Relaxed structures: Pnma MgB4(101) on Fmmm Rb2P3(011)

2 cells of MgB4(101) on 1 of Rb2P3(011), with [010] along [01-1]; the film is strained by −0.4% and −2.6% in the plane and +0.6% along its normal. The learned potential PET-MAD placed the film on the substrate, for up to three pairs of terminations. DFT then relaxed up to 6 Å on each side of the interface, with the rest of the substrate held and the rest of the film rigid, and the same atoms of each slab alone.

The interface (160 B, 40 Mg, 36 P and 24 Rb atoms), relaxed in r2SCAN+rVV10:
260
Lattice="8.721 0 0 0 8.9601 0 0 0 60.48" pbc="T T F"
Rb 4.989 4.486 7.348
P 2.519 0 8.107
P 3.44 1.822 8.677
P 3.427 7.132 8.688
Rb 0.039 2.087 9.382
Rb 0.034 6.871 9.377
P 5.375 1.837 9.594
P 5.361 7.108 9.615
P 6.16 8.954 10.408
Rb 3.33 4.479 11.007
Rb 3.031 0.004 11.555
P 0.03 4.483 11.978
P 0.896 2.627 12.666
P 0.906 6.339 12.655
Rb 6.181 2.24 13.225
Rb 6.181 6.72 13.225
P 2.717 2.626 13.815
P 2.717 6.334 13.815
P 3.626 4.48 14.414
Rb 0.669 0 14.975
Rb 0.337 4.48 15.48
P 6.101 0 16.042
P 7.01 1.854 16.64
P 7.01 7.106 16.64
Rb 3.546 2.24 17.23
Rb 3.546 6.72 17.23
P 0.082 1.854 17.82
P 0.082 7.106 17.82
P 0.991 0 18.418
Rb 6.755 4.48 18.98
Rb 6.422 0 19.485
P 3.465 4.48 20.047
P 4.374 2.626 20.645
P 4.374 6.334 20.645
Rb 0.91 2.24 21.235
Rb 0.91 6.72 21.235
P 6.167 2.626 21.825
P 6.167 6.334 21.825
P 7.076 4.48 22.423
Rb 4.119 0 22.985
Rb 3.787 4.48 23.49
P 0.83 0 24.051
P 1.739 1.854 24.65
P 1.739 7.106 24.65
Rb 6.996 2.24 25.24
Rb 6.996 6.72 25.24
P 3.586 7.12 25.718
P 3.538 1.871 25.834
P 4.491 0.016 26.363
Rb 1.541 4.38 27.133
Rb 1.186 8.851 27.489
P 7.869 2.51 28.562
P 7.976 6.144 28.707
Rb 4.532 6.653 28.758
P 6.812 4.313 29.135
Rb 4.297 2.237 29.369
P 0.954 2.237 29.891
P 0.994 6.131 30.117
Rb 7.212 8.81 30.378
P 1.394 4.048 31.043
Mg 6.784 5.112 31.558
Mg 3.591 5.091 31.699
Mg 1.425 0.41 31.907
B 5.109 6.922 31.881
B 0.783 7.051 31.865
Mg 4.535 0.098 32.464
B 3.004 1.774 32.871
B 2.147 6.93 32.884
B 3.782 6.941 32.941
B 6.466 7.011 32.883
B 8.122 6.951 32.855
B 0.759 4.244 32.982
B 7.317 1.883 33.13
B 5.142 4.245 33.201
B 0.772 5.923 33.3
B 2.165 3.232 33.445
B 3.807 3.269 33.4
B 6.48 3.296 33.376
B 8.15 3.292 33.391
B 5.148 5.938 33.411
B 5.94 1.61 34.001
B 8.71 1.628 33.955
B 1.642 1.669 34.01
B 4.287 1.693 34.105
B 2.961 7.943 34.181
B 7.325 7.945 34.15
B 2.958 0.689 34.329
B 7.339 0.672 34.307
B 0.815 3.178 34.533
B 5.13 3.156 34.606
B 1.616 6.856 34.589
B 5.983 6.89 34.639
B 8.655 6.859 34.578
B 4.303 6.876 34.662
Mg 7.296 4.744 35.048
Mg 2.993 4.727 35.051
Mg 0.789 8.886 35.454
Mg 5.157 8.882 35.545
B 7.333 6.94 35.647
B 2.954 6.932 35.661
B 0.787 3.777 36.213
B 5.17 3.759 36.242
Mg 2.967 1.819 36.368
Mg 7.338 1.81 36.376
Mg 0.775 6.034 36.71
Mg 5.157 6.015 36.748
B 2.137 3.838 37.278
B 3.813 3.834 37.277
B 6.498 3.838 37.278
B 8.173 3.834 37.277
B 2.976 7.561 37.255
B 7.337 7.561 37.255
B 0.797 1.05 37.565
B 5.157 1.05 37.565
B 0.796 2.729 37.717
B 5.157 2.729 37.717
B 2.14 0.082 37.827
B 3.814 0.082 37.826
B 6.5 0.082 37.827
B 8.175 0.082 37.826
B 1.633 7.452 38.447
B 4.32 7.451 38.445
B 5.993 7.452 38.447
B 8.681 7.451 38.445
B 2.976 4.803 38.563
B 7.337 4.803 38.563
B 2.977 6.484 38.708
B 7.337 6.484 38.708
B 1.636 3.692 39.003
B 4.319 3.691 39.005
B 5.996 3.692 39.003
B 8.68 3.691 39.005
B 0.796 8.934 39.022
B 5.156 8.934 39.022
Mg 2.979 1.534 39.534
Mg 7.339 1.534 39.534
Mg 0.799 5.727 39.93
Mg 5.159 5.727 39.93
B 2.977 3.786 40.044
B 7.338 3.786 40.044
B 0.796 0.579 40.658
B 5.156 0.579 40.658
Mg 2.977 7.6 40.764
Mg 7.338 7.6 40.764
Mg 0.796 2.832 41.157
Mg 5.157 2.832 41.157
B 2.137 0.67 41.7
B 3.813 0.666 41.699
B 6.498 0.67 41.7
B 8.173 0.666 41.699
B 2.976 4.394 41.677
B 7.337 4.394 41.677
B 0.797 6.842 41.987
B 5.157 6.842 41.987
B 0.796 8.522 42.139
B 5.157 8.522 42.139
B 2.14 5.874 42.249
B 3.814 5.874 42.248
B 6.5 5.874 42.249
B 8.175 5.874 42.248
B 1.633 4.284 42.869
B 4.32 4.284 42.867
B 5.993 4.284 42.869
B 8.681 4.284 42.867
B 2.976 1.635 42.985
B 7.337 1.635 42.985
B 2.977 3.316 43.13
B 7.337 3.316 43.13
B 1.636 0.524 43.425
B 4.319 0.523 43.427
B 5.996 0.524 43.425
B 8.68 0.523 43.427
B 0.796 5.766 43.444
B 5.156 5.766 43.444
Mg 2.979 7.327 43.956
Mg 7.339 7.327 43.956
Mg 0.799 2.559 44.352
Mg 5.159 2.559 44.352
B 2.977 0.618 44.466
B 7.338 0.618 44.466
B 0.796 6.372 45.08
B 5.156 6.372 45.08
Mg 2.977 4.432 45.186
Mg 7.338 4.432 45.186
Mg 0.796 8.624 45.579
Mg 5.157 8.624 45.579
B 2.976 1.226 46.099
B 7.337 1.226 46.099
B 2.137 6.463 46.122
B 3.813 6.458 46.121
B 6.498 6.463 46.122
B 8.173 6.458 46.121
B 0.797 3.675 46.409
B 5.157 3.675 46.409
B 0.796 5.354 46.561
B 5.157 5.354 46.561
B 2.14 2.706 46.671
B 3.814 2.706 46.67
B 6.5 2.706 46.671
B 8.175 2.706 46.67
B 1.633 1.116 47.291
B 4.32 1.116 47.289
B 5.993 1.116 47.291
B 8.681 1.116 47.289
B 2.976 7.428 47.407
B 7.337 7.428 47.407
B 2.977 0.148 47.552
B 7.337 0.148 47.552
B 1.636 6.316 47.847
B 4.319 6.315 47.849
B 5.996 6.316 47.847
B 8.68 6.315 47.849
B 0.796 2.599 47.866
B 5.156 2.599 47.866
Mg 2.979 4.159 48.378
Mg 7.339 4.159 48.378
Mg 0.805 8.353 48.781
Mg 5.166 8.353 48.781
B 2.977 6.388 48.899
B 7.337 6.388 48.899
B 0.797 3.224 49.489
B 5.157 3.224 49.489
Mg 2.984 1.224 49.664
Mg 7.344 1.224 49.664
Mg 0.8 5.486 49.963
Mg 5.16 5.486 49.963
B 2.14 3.279 50.524
B 3.814 3.279 50.524
B 6.501 3.279 50.524
B 8.175 3.279 50.524
B 2.977 6.934 50.565
B 7.337 6.934 50.565
B 0.799 0.46 50.846
B 5.16 0.46 50.846
B 0.798 2.156 50.922
B 5.159 2.156 50.922
B 2.14 8.432 51.106
B 3.819 8.429 51.104
B 6.501 8.432 51.106
B 8.18 8.429 51.104
B 1.64 6.847 51.796
B 4.311 6.847 51.8
B 6.001 6.847 51.796
B 8.672 6.847 51.8
B 2.976 4.144 51.873
B 7.336 4.144 51.873
B 2.975 5.853 52.111
B 7.336 5.853 52.111
B 1.611 3.04 52.277
B 4.341 3.04 52.275
B 5.972 3.04 52.277
B 8.701 3.04 52.275
B 0.799 8.347 52.311
B 5.159 8.347 52.311
B 2.975 2.68 53.019
B 7.336 2.68 53.019
Mg 0.795 5.117 53.021
Mg 5.155 5.117 53.021
Mg 2.998 0.382 53.141
Mg 7.358 0.382 53.141

The strained slab of Pnma MgB4(101) alone (160 B and 40 Mg atoms), relaxed in r2SCAN+rVV10:
200
Lattice="8.721 0 0 0 8.9601 0 0 0 34.56" pbc="T T F"
Mg 0.733 0.851 6.63
Mg 5.085 0.893 6.616
Mg 2.946 4.987 6.78
Mg 7.331 4.988 6.78
B 0.784 7.46 6.852
B 5.142 7.498 6.893
B 2.952 1.788 7.52
B 7.319 1.79 7.522
B 2.15 7.092 7.6
B 3.769 7.092 7.603
B 6.516 7.094 7.6
B 8.137 7.097 7.599
B 0.775 4.305 7.709
B 5.138 4.306 7.703
B 0.781 6.021 8.003
B 5.142 6.024 7.995
B 2.117 3.312 8.067
B 3.795 3.314 8.068
B 6.479 3.312 8.066
B 8.156 3.312 8.071
B 1.617 1.735 8.713
B 4.295 1.737 8.716
B 5.978 1.732 8.706
B 8.655 1.74 8.724
B 2.958 8.018 8.894
B 7.328 8.019 8.894
B 2.957 0.761 9.008
B 7.318 0.762 9.01
B 0.78 3.261 9.259
B 5.139 3.261 9.255
B 1.62 6.886 9.337
B 4.306 6.891 9.332
B 5.982 6.89 9.331
B 8.667 6.886 9.337
Mg 2.962 4.664 9.859
Mg 7.321 4.664 9.858
Mg 0.778 0.013 10.123
Mg 5.143 0.019 10.119
B 2.963 6.932 10.356
B 7.324 6.933 10.356
B 0.782 3.81 10.935
B 5.142 3.811 10.933
Mg 2.957 1.821 11.072
Mg 7.321 1.821 11.075
Mg 0.781 6.056 11.45
Mg 5.142 6.059 11.447
B 3.799 3.849 11.984
B 8.16 3.849 11.984
B 2.124 3.853 11.985
B 6.485 3.853 11.985
B 2.963 7.576 11.962
B 7.324 7.576 11.962
B 0.784 1.065 12.272
B 5.144 1.065 12.272
B 0.783 2.744 12.424
B 5.144 2.744 12.424
B 2.127 0.097 12.535
B 3.801 0.097 12.533
B 6.487 0.097 12.535
B 8.162 0.097 12.533
B 1.62 7.467 13.154
B 4.307 7.466 13.153
B 5.98 7.467 13.154
B 8.668 7.466 13.153
B 2.963 4.818 13.27
B 7.324 4.818 13.27
B 2.963 6.499 13.416
B 7.324 6.499 13.416
B 1.623 3.707 13.71
B 4.306 3.706 13.712
B 5.983 3.707 13.71
B 8.667 3.706 13.712
B 0.783 8.949 13.729
B 5.143 8.949 13.729
Mg 2.966 1.549 14.242
Mg 7.326 1.549 14.242
Mg 0.786 5.742 14.637
Mg 5.146 5.742 14.637
B 2.964 3.801 14.751
B 7.325 3.801 14.751
B 0.783 0.594 15.365
B 5.143 0.594 15.365
Mg 2.964 7.615 15.472
Mg 7.324 7.615 15.472
Mg 0.783 2.847 15.865
Mg 5.144 2.847 15.865
B 2.124 0.685 16.407
B 3.799 0.681 16.407
B 6.485 0.685 16.407
B 8.16 0.681 16.407
B 2.963 4.409 16.384
B 7.324 4.409 16.384
B 0.784 6.857 16.694
B 5.144 6.857 16.694
B 0.783 8.537 16.846
B 5.144 8.537 16.846
B 2.127 5.889 16.957
B 3.801 5.889 16.956
B 6.487 5.889 16.957
B 8.162 5.889 16.956
B 1.62 4.299 17.576
B 4.307 4.298 17.575
B 5.98 4.299 17.576
B 8.668 4.298 17.575
B 2.963 1.65 17.692
B 7.324 1.65 17.692
B 2.963 3.331 17.838
B 7.324 3.331 17.838
B 1.623 0.539 18.132
B 4.306 0.538 18.134
B 5.983 0.539 18.132
B 8.667 0.538 18.134
B 0.783 5.781 18.151
B 5.143 5.781 18.151
Mg 2.966 7.342 18.664
Mg 7.326 7.342 18.664
Mg 0.786 2.574 19.059
Mg 5.146 2.574 19.059
B 2.964 0.633 19.173
B 7.325 0.633 19.173
B 0.783 6.387 19.787
B 5.143 6.387 19.787
Mg 2.964 4.447 19.894
Mg 7.324 4.447 19.894
Mg 0.783 8.639 20.287
Mg 5.144 8.639 20.287
B 2.963 1.241 20.806
B 7.324 1.241 20.806
B 2.124 6.478 20.829
B 3.799 6.473 20.828
B 6.485 6.478 20.829
B 8.16 6.473 20.828
B 0.784 3.69 21.116
B 5.144 3.69 21.116
B 0.783 5.369 21.268
B 5.144 5.369 21.268
B 2.127 2.721 21.379
B 3.801 2.721 21.378
B 6.487 2.721 21.379
B 8.162 2.721 21.378
B 1.62 1.131 21.998
B 4.307 1.131 21.997
B 5.98 1.131 21.998
B 8.668 1.131 21.997
B 2.963 7.443 22.114
B 7.324 7.443 22.114
B 2.963 0.163 22.26
B 7.324 0.163 22.26
B 0.783 2.614 22.573
B 5.143 2.614 22.573
B 1.623 6.331 22.554
B 4.306 6.33 22.556
B 5.983 6.331 22.554
B 8.667 6.33 22.556
Mg 2.966 4.174 23.086
Mg 7.326 4.174 23.086
Mg 0.792 8.368 23.489
Mg 5.153 8.368 23.489
B 2.964 6.403 23.606
B 7.324 6.403 23.606
B 0.784 3.239 24.196
B 5.144 3.239 24.196
Mg 2.971 1.239 24.372
Mg 7.331 1.239 24.372
Mg 0.787 5.501 24.67
Mg 5.147 5.501 24.67
B 2.127 3.294 25.232
B 3.801 3.294 25.232
B 6.487 3.294 25.232
B 8.161 3.294 25.232
B 2.964 6.949 25.273
B 7.324 6.949 25.273
B 0.786 0.475 25.554
B 5.147 0.475 25.554
B 0.785 2.171 25.629
B 5.146 2.171 25.629
B 2.127 8.447 25.814
B 3.806 8.444 25.811
B 6.488 8.447 25.814
B 8.167 8.444 25.811
B 1.627 6.862 26.503
B 4.298 6.862 26.507
B 5.988 6.862 26.503
B 8.659 6.862 26.507
B 2.963 4.159 26.58
B 7.323 4.159 26.58
B 2.962 5.868 26.818
B 7.323 5.868 26.818
B 1.598 3.055 26.985
B 4.328 3.055 26.983
B 5.958 3.055 26.985
B 8.688 3.055 26.983
B 0.785 8.362 27.018
B 5.146 8.362 27.018
B 2.962 2.695 27.726
B 7.323 2.695 27.726
Mg 0.782 5.132 27.729
Mg 5.142 5.132 27.729
Mg 2.985 0.397 27.849
Mg 7.345 0.397 27.849

The interface (160 B, 40 Mg, 36 P and 24 Rb atoms), relaxed in r2SCAN+rVV10:
260
Lattice="8.721 0 0 0 8.9601 0 0 0 60.48" pbc="T T F"
Rb 5.446 8.947 6.816
P 2.413 0.004 8.12
P 3.371 1.865 8.573
P 3.359 7.099 8.581
Rb 8.702 2.193 9.309
Rb 8.702 6.768 9.304
P 5.281 1.862 9.568
P 5.274 7.088 9.573
P 6.137 8.954 10.248
Rb 3.339 4.481 10.829
Rb 2.999 0.003 11.477
P 0.017 4.484 11.936
P 0.899 2.628 12.583
P 0.909 6.337 12.572
Rb 6.181 2.24 13.136
Rb 6.181 6.72 13.136
P 2.717 2.626 13.726
P 2.717 6.334 13.726
P 3.626 4.48 14.324
Rb 0.669 0 14.886
Rb 0.337 4.48 15.391
P 6.101 0 15.953
P 7.01 1.854 16.551
P 7.01 7.106 16.551
Rb 3.546 2.24 17.141
Rb 3.546 6.72 17.141
P 0.082 1.854 17.731
P 0.082 7.106 17.731
P 0.991 0 18.329
Rb 6.755 4.48 18.891
Rb 6.422 0 19.396
P 3.465 4.48 19.957
P 4.374 2.626 20.556
P 4.374 6.334 20.556
Rb 0.91 2.24 21.146
Rb 0.91 6.72 21.146
P 6.167 2.626 21.736
P 6.167 6.334 21.736
P 7.076 4.48 22.334
Rb 4.119 0 22.896
Rb 3.787 4.48 23.4
P 0.83 0 23.962
P 1.739 1.854 24.56
P 1.739 7.106 24.56
Rb 6.996 2.24 25.15
Rb 6.996 6.72 25.15
P 3.542 7.107 25.733
P 3.521 1.862 25.775
P 4.462 0.006 26.321
Rb 1.485 4.444 26.632
Rb 1.092 0.005 27.489
P 7.189 4.047 28.314
P 8.019 6.097 28.329
Rb 4.549 6.843 29.057
Rb 4.564 2.271 29.202
P 8.101 2.322 29.484
P 0.96 6.42 29.725
P 2.223 4.62 29.758
P 1.137 2.925 30.686
Rb 6.893 5.369 31.225
Mg 2.989 5.128 32.178
Mg 0.837 7.341 32.179
Mg 7.309 1.438 32.315
Mg 2.71 1.353 32.44
B 0.715 3.59 32.453
B 4.978 3.743 32.699
B 2.847 7.097 33.338
B 6.4 3.386 33.387
B 8.07 3.45 33.383
B 5.044 0.64 33.464
B 3.64 3.281 33.468
B 2.003 3.399 33.474
B 7.283 7.188 33.536
B 0.703 0.617 33.554
B 0.671 2.318 33.798
B 5.041 2.312 33.834
B 3.716 8.595 33.811
B 6.395 8.627 33.788
B 2.051 8.602 33.913
B 8.081 8.642 33.874
B 4.228 7.005 34.432
B 5.869 6.994 34.428
B 8.614 7.002 34.543
B 1.545 7.022 34.557
B 2.859 4.317 34.727
B 7.223 4.332 34.674
B 2.89 6.037 34.789
B 7.229 6.039 34.796
B 5.047 8.541 34.995
B 1.508 3.21 35.15
B 5.879 3.21 35.136
B 8.554 3.215 35.109
B 0.708 8.558 35.078
B 4.202 3.188 35.172
Mg 2.909 1.012 35.62
Mg 7.192 1.036 35.607
Mg 0.692 5.269 35.919
Mg 5.048 5.301 35.868
B 7.217 3.268 36.147
B 2.86 3.25 36.178
B 0.679 0.141 36.738
B 5.058 0.119 36.709
Mg 2.879 7.104 36.857
Mg 7.223 7.098 36.876
Mg 0.669 2.384 37.227
Mg 5.061 2.376 37.249
B 2.029 0.175 37.776
B 3.704 0.171 37.775
B 6.389 0.175 37.776
B 8.065 0.171 37.775
B 2.868 3.898 37.753
B 7.229 3.898 37.753
B 0.688 6.347 38.063
B 5.049 6.347 38.063
B 0.688 8.027 38.215
B 5.049 8.027 38.215
B 2.031 5.379 38.326
B 3.706 5.379 38.324
B 6.392 5.379 38.326
B 8.066 5.379 38.324
B 1.524 3.789 38.945
B 4.212 3.788 38.943
B 5.885 3.789 38.945
B 8.572 3.788 38.943
B 2.868 1.14 39.061
B 7.228 1.14 39.061
B 2.868 2.821 39.206
B 7.229 2.821 39.206
B 1.527 0.029 39.501
B 4.211 0.028 39.503
B 5.888 0.029 39.501
B 8.572 0.028 39.503
B 0.687 5.271 39.52
B 5.048 5.271 39.52
Mg 2.87 6.832 40.032
Mg 7.231 6.832 40.032
Mg 0.691 2.064 40.428
Mg 5.051 2.064 40.428
B 2.869 0.123 40.542
B 7.229 0.123 40.542
B 0.687 5.876 41.156
B 5.048 5.876 41.156
Mg 2.869 3.937 41.262
Mg 7.229 3.937 41.262
Mg 0.688 8.129 41.656
Mg 5.048 8.129 41.656
B 2.868 0.731 42.175
B 7.229 0.731 42.175
B 2.029 5.968 42.198
B 3.704 5.963 42.197
B 6.389 5.968 42.198
B 8.065 5.963 42.197
B 0.688 3.179 42.485
B 5.049 3.179 42.485
B 0.688 4.859 42.637
B 5.049 4.859 42.637
B 2.031 2.211 42.748
B 3.706 2.211 42.746
B 6.392 2.211 42.748
B 8.066 2.211 42.746
B 1.524 0.621 43.367
B 4.212 0.621 43.365
B 5.885 0.621 43.367
B 8.572 0.621 43.365
B 2.868 6.933 43.483
B 7.228 6.933 43.483
B 2.868 8.613 43.628
B 7.229 8.613 43.628
B 0.687 2.103 43.942
B 5.048 2.103 43.942
B 1.527 5.821 43.923
B 4.211 5.82 43.925
B 5.888 5.821 43.923
B 8.572 5.82 43.925
Mg 2.87 3.664 44.454
Mg 7.231 3.664 44.454
Mg 0.691 7.856 44.85
Mg 5.051 7.856 44.85
B 2.869 5.915 44.964
B 7.229 5.915 44.964
B 0.687 2.709 45.578
B 5.048 2.709 45.578
Mg 2.869 0.769 45.684
Mg 7.229 0.769 45.684
Mg 0.688 4.961 46.078
Mg 5.048 4.961 46.078
B 2.029 2.8 46.62
B 3.704 2.795 46.619
B 6.389 2.8 46.62
B 8.065 2.795 46.619
B 2.868 6.523 46.597
B 7.229 6.523 46.597
B 0.688 0.012 46.907
B 5.049 0.012 46.907
B 0.688 1.691 47.059
B 5.049 1.691 47.059
B 2.031 8.003 47.17
B 3.706 8.003 47.168
B 6.392 8.003 47.17
B 8.066 8.003 47.168
B 1.524 6.413 47.789
B 4.212 6.413 47.787
B 5.885 6.413 47.789
B 8.572 6.413 47.787
B 2.868 3.765 47.905
B 7.228 3.765 47.905
B 2.868 5.446 48.05
B 7.229 5.446 48.05
B 1.527 2.654 48.345
B 4.211 2.652 48.347
B 5.888 2.654 48.345
B 8.572 2.652 48.347
B 0.687 7.896 48.364
B 5.048 7.896 48.364
Mg 2.87 0.496 48.876
Mg 7.231 0.496 48.876
Mg 0.697 4.69 49.279
Mg 5.057 4.69 49.279
B 2.868 2.725 49.397
B 7.229 2.725 49.397
B 0.688 8.521 49.987
B 5.049 8.521 49.987
Mg 2.875 6.521 50.162
Mg 7.236 6.521 50.162
Mg 0.691 1.823 50.461
Mg 5.052 1.823 50.461
B 2.032 8.576 51.022
B 3.706 8.576 51.022
B 6.392 8.576 51.022
B 8.066 8.576 51.022
B 2.868 3.271 51.063
B 7.229 3.271 51.063
B 0.691 5.757 51.344
B 5.051 5.757 51.344
B 0.69 7.453 51.42
B 5.05 7.453 51.42
B 2.032 4.769 51.605
B 3.711 4.766 51.602
B 6.393 4.769 51.605
B 8.072 4.766 51.602
B 1.532 3.184 52.294
B 4.203 3.184 52.298
B 5.893 3.184 52.294
B 8.564 3.184 52.298
B 2.868 0.481 52.371
B 7.228 0.481 52.371
B 2.867 2.19 52.609
B 7.227 2.19 52.609
B 0.69 4.684 52.809
B 5.051 4.684 52.809
B 1.503 8.337 52.775
B 4.232 8.337 52.773
B 5.863 8.337 52.775
B 8.593 8.337 52.773
Mg 0.686 1.454 53.519
Mg 5.047 1.454 53.519
B 2.867 7.977 53.517
B 7.227 7.977 53.517
Mg 2.889 5.679 53.64
Mg 7.25 5.679 53.64
